Relaxed crystal structures

Pt3Se4 (C2/m), relaxed in r2SCAN+D4:
{"group": "C2/m", "cell": {"a": 12.448, "b": 3.504, "c": 6.637, "beta": 91.34}, "sites": [["Pt", "2a", 0, 0, 0], ["Pt", "4i", 0.2314, 0, 0.1927], ["Se", "4i", 0.8578, 0, 0.2727], ["Se", "4i", 0.5845, 0, 0.2408]]}

Ge2Te3 (P1), relaxed in r2SCAN+D4:
{"group": "P1", "cell": {"a": 7.617, "b": 13.499, "c": 7.358, "alpha": 90.1, "beta": 72.09, "gamma": 89.52}, "sites": [["Ge", "1a", 0, 0.3333, 0.677], ["Ge", "1a", 0.1055, 0.3341, 0.3306], ["Ge", "1a", 0.7229, 0.1681, 0.4516], ["Ge", "1a", 0.3894, 0.1689, 0.5558], ["Ge", "1a", 0.9737, 0.7406, 0.4418], ["Ge", "1a", 0.095, 0.591, 0.5459], ["Ge", "1a", 0.4811, 0.7645, 0.4282], ["Ge", "1a", 0.5866, 0.9125, 0.5506], ["Te", "1a", 0.2997, 0.0091, 0.7572], ["Te", "1a", 0.2992, 0.3247, 0.7699], ["Te", "1a", 0.3137, 0.6585, 0.7235], ["Te", "1a", 0.8024, 0.1767, 0.7724], ["Te", "1a", 0.8237, 0.4976, 0.7799], ["Te", "1a", 0.7865, 0.8378, 0.7464], ["Te", "1a", 0.7956, 0.0054, 0.2551], ["Te", "1a", 0.8055, 0.3226, 0.2389], ["Te", "1a", 0.7897, 0.6877, 0.2144], ["Te", "1a", 0.3076, 0.1767, 0.2372], ["Te", "1a", 0.2665, 0.5007, 0.2235], ["Te", "1a", 0.2768, 0.8179, 0.2214]]}
